Relaxed surfaces of VRh6Zn5 (Cmmm)

Miller indices refer to the conventional cell with roughly a = 4.3 Å, b = 12.8 Å, c = 6.1 Å. A slab's termination, or an adsorbate's site, needn't be the most stable one. Unless it was free, the lattice is the bulk crystal's, which may come from another functional.

A (010) slab (12 Rh, 2 V and 10 Zn atoms), relaxed in r2SCAN:
24
Lattice="4.2204 0 0 0 5.9846 0 0 0 25.1247" pbc="T T F"
Zn 0 0 7.145
Zn 0 2.992 7.28
Rh 2.11 1.462 7.447
Rh 2.11 4.523 7.447
V 2.11 0 9.383
Rh 0 1.45 9.388
Rh 0 4.535 9.388
Zn 2.11 2.992 9.458
Zn 0 0 11.515
Rh 2.11 1.475 11.492
Zn 0 2.992 11.496
Rh 2.11 4.509 11.492
Zn 2.11 0 13.61
Rh 0 1.475 13.633
Zn 2.11 2.992 13.629
Rh 0 4.509 13.633
V 0 0 15.741
Rh 2.11 1.45 15.737
Zn 0 2.992 15.667
Rh 2.11 4.535 15.737
Rh 0 1.462 17.678
Rh 0 4.523 17.678
Zn 2.11 2.992 17.845
Zn 2.11 0 17.98

A (010) slab with H added as an adsorbate (1 H, 24 Rh, 4 V and 20 Zn atoms), relaxed in r2SCAN with the first 32 atoms held:
49
Lattice="4.2204 5.9846 0 -4.2204 5.9846 0 0 0 25.1247" pbc="T T F"
Zn 0 0 5.895
Zn 0 5.985 5.895
Zn 0 2.992 6.03
Zn 0 8.977 6.03
Rh -2.11 4.523 6.197
Rh 2.11 4.523 6.197
Rh -2.11 7.446 6.197
Rh 2.11 7.446 6.197
Rh 0 1.45 8.138
Rh 0 4.535 8.138
V -2.11 5.985 8.133
V 2.11 5.985 8.133
Rh 0 7.435 8.138
Rh 0 10.519 8.138
Zn -2.11 2.992 8.208
Zn 2.11 2.992 8.208
Zn 0 2.992 10.246
Rh -2.11 4.509 10.242
Rh 2.11 4.509 10.242
Rh -2.11 7.46 10.242
Rh 2.11 7.46 10.242
Zn 0 8.977 10.246
Zn 0 0 10.265
Zn 0 5.985 10.265
Rh 0 1.475 12.383
Zn -2.11 2.992 12.379
Zn 2.11 2.992 12.379
Rh 0 4.509 12.383
Zn -2.11 5.985 12.36
Zn 2.11 5.985 12.36
Rh 0 7.46 12.383
Rh 0 10.494 12.383
Zn 0.001 2.982 14.417
Zn 0.001 8.988 14.417
V 0 0 14.454
Rh -2.116 4.532 14.485
Rh 2.118 4.531 14.483
V 0.001 5.985 14.478
Rh -2.116 7.438 14.485
Rh 2.118 7.438 14.483
Rh 0.005 4.499 16.422
Rh 0.005 7.47 16.422
Rh 0.003 1.449 16.488
Rh 0.003 10.52 16.488
Zn -2.105 2.992 16.597
Zn -2.105 8.977 16.597
Zn -2.067 5.985 16.706
Zn 2.085 5.985 16.706
H -4.003 5.985 17.475

A (010) slab with H added as an adsorbate (1 H, 24 Rh, 4 V and 20 Zn atoms), relaxed in r2SCAN with the first 32 atoms held:
49
Lattice="4.2204 5.9846 0 -4.2204 5.9846 0 0 0 25.1247" pbc="T T F"
Zn 0 0 5.895
Zn 0 5.985 5.895
Zn 0 2.992 6.03
Zn 0 8.977 6.03
Rh -2.11 4.523 6.197
Rh 2.11 4.523 6.197
Rh -2.11 7.446 6.197
Rh 2.11 7.446 6.197
Rh 0 1.45 8.138
Rh 0 4.535 8.138
V -2.11 5.985 8.133
V 2.11 5.985 8.133
Rh 0 7.435 8.138
Rh 0 10.519 8.138
Zn -2.11 2.992 8.208
Zn 2.11 2.992 8.208
Zn 0 2.992 10.246
Rh -2.11 4.509 10.242
Rh 2.11 4.509 10.242
Rh -2.11 7.46 10.242
Rh 2.11 7.46 10.242
Zn 0 8.977 10.246
Zn 0 0 10.265
Zn 0 5.985 10.265
Rh 0 1.475 12.383
Zn -2.11 2.992 12.379
Zn 2.11 2.992 12.379
Rh 0 4.509 12.383
Zn -2.11 5.985 12.36
Zn 2.11 5.985 12.36
Rh 0 7.46 12.383
Rh 0 10.494 12.383
Zn -0.007 2.992 14.447
V -0.007 6.004 14.416
Zn -0.002 8.977 14.423
V -0.007 11.95 14.416
Rh -2.089 4.535 14.495
Rh 2.082 4.529 14.502
Rh -2.138 7.44 14.502
Rh 2.131 7.434 14.495
Rh 0.004 7.4 16.401
Rh 0.004 10.553 16.401
Rh -0.011 1.46 16.509
Rh -0.011 4.525 16.509
Zn -2.071 8.977 16.623
Zn 2.087 8.977 16.622
Zn -2.111 5.99 16.718
Zn 2.109 5.979 16.718
H 0.33 2.992 17.323

A (010) slab with CO added as an adsorbate (1 C, 1 O, 24 Rh, 4 V and 20 Zn atoms), relaxed in r2SCAN with the first 32 atoms held:
50
Lattice="4.2204 5.9846 0 -4.2204 5.9846 0 0 0 25.1247" pbc="T T F"
Zn 0 0 5.895
Zn 0 5.985 5.895
Zn 0 2.992 6.03
Zn 0 8.977 6.03
Rh -2.11 4.523 6.197
Rh 2.11 4.523 6.197
Rh -2.11 7.446 6.197
Rh 2.11 7.446 6.197
Rh 0 1.45 8.138
Rh 0 4.535 8.138
V -2.11 5.985 8.133
V 2.11 5.985 8.133
Rh 0 7.435 8.138
Rh 0 10.519 8.138
Zn -2.11 2.992 8.208
Zn 2.11 2.992 8.208
Zn 0 2.992 10.246
Rh -2.11 4.509 10.242
Rh 2.11 4.509 10.242
Rh -2.11 7.46 10.242
Rh 2.11 7.46 10.242
Zn 0 8.977 10.246
Zn 0 0 10.265
Zn 0 5.985 10.265
Rh 0 1.475 12.383
Zn -2.11 2.992 12.379
Zn 2.11 2.992 12.379
Rh 0 4.509 12.383
Zn -2.11 5.985 12.36
Zn 2.11 5.985 12.36
Rh 0 7.46 12.383
Rh 0 10.494 12.383
Zn 0.003 2.99 14.409
Zn 0.003 8.985 14.448
V 0.004 0.032 14.452
Rh -2.16 4.53 14.493
Rh 2.166 4.53 14.493
V 0.003 5.972 14.486
Rh -2.087 7.435 14.49
Rh 2.093 7.435 14.49
Rh 0.003 1.415 16.4
Rh 0.003 4.498 16.399
Rh 0.003 7.371 16.432
Zn -2.105 8.933 16.611
Zn 2.112 8.933 16.61
Zn -2.134 5.934 16.714
Zn 2.141 5.933 16.715
Rh 0.004 10.364 16.678
C 0.014 10.199 18.531
O 0.022 10.133 19.679

A (010) slab with CO added as an adsorbate (1 C, 1 O, 24 Rh, 4 V and 20 Zn atoms), relaxed in r2SCAN with the first 32 atoms held:
50
Lattice="4.2204 5.9846 0 -4.2204 5.9846 0 0 0 25.1247" pbc="T T F"
Zn 0 0 5.895
Zn 0 5.985 5.895
Zn 0 2.992 6.03
Zn 0 8.977 6.03
Rh -2.11 4.523 6.197
Rh 2.11 4.523 6.197
Rh -2.11 7.446 6.197
Rh 2.11 7.446 6.197
Rh 0 1.45 8.138
Rh 0 4.535 8.138
V -2.11 5.985 8.133
V 2.11 5.985 8.133
Rh 0 7.435 8.138
Rh 0 10.519 8.138
Zn -2.11 2.992 8.208
Zn 2.11 2.992 8.208
Zn 0 2.992 10.246
Rh -2.11 4.509 10.242
Rh 2.11 4.509 10.242
Rh -2.11 7.46 10.242
Rh 2.11 7.46 10.242
Zn 0 8.977 10.246
Zn 0 0 10.265
Zn 0 5.985 10.265
Rh 0 1.475 12.383
Zn -2.11 2.992 12.379
Zn 2.11 2.992 12.379
Rh 0 4.509 12.383
Zn -2.11 5.985 12.36
Zn 2.11 5.985 12.36
Rh 0 7.46 12.383
Rh 0 10.494 12.383
V -0.001 0 14.418
Zn 0 2.982 14.416
Zn 0 8.987 14.416
Rh -2.129 4.525 14.484
Rh 2.129 4.525 14.484
V 0 5.985 14.474
Rh -2.129 7.444 14.484
Rh 2.129 7.444 14.484
Rh 0 4.472 16.427
Rh 0 7.497 16.428
Rh 0 1.416 16.555
Zn -2.11 2.992 16.612
Zn 2.111 2.992 16.612
Rh 0 10.553 16.556
Zn -2.03 5.984 16.662
Zn 2.031 5.984 16.662
C -4.219 5.984 17.968
O -4.218 5.986 19.145

A (010) slab (24 Rh, 4 V and 20 Zn atoms), relaxed in HSE06+D4 with the first 32 atoms held:
48
Lattice="4.2204 5.9846 0 -4.2204 5.9846 0 0 0 25.1247" pbc="T T F"
Zn 0 0 5.895
Zn 0 5.985 5.895
Zn 0 2.992 6.03
Zn 0 8.977 6.03
Rh -2.11 4.523 6.197
Rh 2.11 4.523 6.197
Rh -2.11 7.446 6.197
Rh 2.11 7.446 6.197
Rh 0 1.45 8.138
Rh 0 4.535 8.138
V -2.11 5.985 8.133
V 2.11 5.985 8.133
Rh 0 7.435 8.138
Rh 0 10.519 8.138
Zn -2.11 2.992 8.208
Zn 2.11 2.992 8.208
Zn 0 2.992 10.246
Rh -2.11 4.509 10.242
Rh 2.11 4.509 10.242
Rh -2.11 7.46 10.242
Rh 2.11 7.46 10.242
Zn 0 8.977 10.246
Zn 0 0 10.265
Zn 0 5.985 10.265
Rh 0 1.475 12.383
Zn -2.11 2.992 12.379
Zn 2.11 2.992 12.379
Rh 0 4.509 12.383
Zn -2.11 5.985 12.36
Zn 2.11 5.985 12.36
Rh 0 7.46 12.383
Rh 0 10.494 12.383
V 0 0 14.441
Zn 0 2.992 14.379
V 0 5.985 14.441
Zn 0 8.977 14.379
Rh -2.11 4.543 14.453
Rh 2.11 4.543 14.453
Rh -2.11 7.426 14.453
Rh 2.11 7.426 14.453
Rh 0 1.449 16.347
Rh 0 4.536 16.347
Rh 0 7.433 16.347
Rh 0 10.52 16.347
Zn -2.11 2.992 16.534
Zn 2.11 2.992 16.534
Zn -2.11 5.985 16.681
Zn 2.11 5.985 16.681

A (010) slab with H added as an adsorbate (1 H, 24 Rh, 4 V and 20 Zn atoms), relaxed in HSE06+D4 with the first 32 atoms held:
49
Lattice="4.2204 5.9846 0 -4.2204 5.9846 0 0 0 25.1247" pbc="T T F"
Zn 0 0 5.895
Zn 0 5.985 5.895
Zn 0 2.992 6.03
Zn 0 8.977 6.03
Rh -2.11 4.523 6.197
Rh 2.11 4.523 6.197
Rh -2.11 7.446 6.197
Rh 2.11 7.446 6.197
Rh 0 1.45 8.138
Rh 0 4.535 8.138
V -2.11 5.985 8.133
V 2.11 5.985 8.133
Rh 0 7.435 8.138
Rh 0 10.519 8.138
Zn -2.11 2.992 8.208
Zn 2.11 2.992 8.208
Zn 0 2.992 10.246
Rh -2.11 4.509 10.242
Rh 2.11 4.509 10.242
Rh -2.11 7.46 10.242
Rh 2.11 7.46 10.242
Zn 0 8.977 10.246
Zn 0 0 10.265
Zn 0 5.985 10.265
Rh 0 1.475 12.383
Zn -2.11 2.992 12.379
Zn 2.11 2.992 12.379
Rh 0 4.509 12.383
Zn -2.11 5.985 12.36
Zn 2.11 5.985 12.36
Rh 0 7.46 12.383
Rh 0 10.494 12.383
V 0 0 14.402
Zn 0 2.983 14.378
Rh -2.117 4.54 14.449
Rh 2.119 4.54 14.447
V 0.001 5.985 14.433
Rh -2.117 7.429 14.449
Rh 2.119 7.429 14.447
Zn 0 8.986 14.378
Rh 0.004 4.514 16.345
Rh 0.004 7.455 16.345
Rh 0.002 1.448 16.414
Rh 0.002 10.521 16.414
Zn -2.107 2.993 16.527
Zn -2.107 8.976 16.527
Zn -2.076 5.985 16.659
Zn 2.089 5.985 16.663
H -4.084 5.985 17.364

A (010) slab with CO added as an adsorbate (1 C, 1 O, 24 Rh, 4 V and 20 Zn atoms), relaxed in HSE06+D4 with the first 32 atoms held:
50
Lattice="4.2204 5.9846 0 -4.2204 5.9846 0 0 0 25.1247" pbc="T T F"
Zn 0 0 5.895
Zn 0 5.985 5.895
Zn 0 2.992 6.03
Zn 0 8.977 6.03
Rh -2.11 4.523 6.197
Rh 2.11 4.523 6.197
Rh -2.11 7.446 6.197
Rh 2.11 7.446 6.197
Rh 0 1.45 8.138
Rh 0 4.535 8.138
V -2.11 5.985 8.133
V 2.11 5.985 8.133
Rh 0 7.435 8.138
Rh 0 10.519 8.138
Zn -2.11 2.992 8.208
Zn 2.11 2.992 8.208
Zn 0 2.992 10.246
Rh -2.11 4.509 10.242
Rh 2.11 4.509 10.242
Rh -2.11 7.46 10.242
Rh 2.11 7.46 10.242
Zn 0 8.977 10.246
Zn 0 0 10.265
Zn 0 5.985 10.265
Rh 0 1.475 12.383
Zn -2.11 2.992 12.379
Zn 2.11 2.992 12.379
Rh 0 4.509 12.383
Zn -2.11 5.985 12.36
Zn 2.11 5.985 12.36
Rh 0 7.46 12.383
Rh 0 10.494 12.383
V -0.001 0.023 14.424
Zn -0.002 2.982 14.378
V -0.001 5.959 14.44
Zn -0.001 8.986 14.401
Rh -2.158 4.533 14.455
Rh 2.156 4.533 14.454
Rh -2.091 7.423 14.46
Rh 2.089 7.424 14.46
Rh 0 1.402 16.336
Rh 0 4.51 16.332
Rh -0.001 7.357 16.344
Zn -2.106 8.932 16.549
Zn 2.106 8.932 16.55
Rh 0 10.358 16.585
Zn -2.147 5.925 16.672
Zn 2.146 5.927 16.669
C 0 10.154 18.427
O 0.003 10.073 19.567
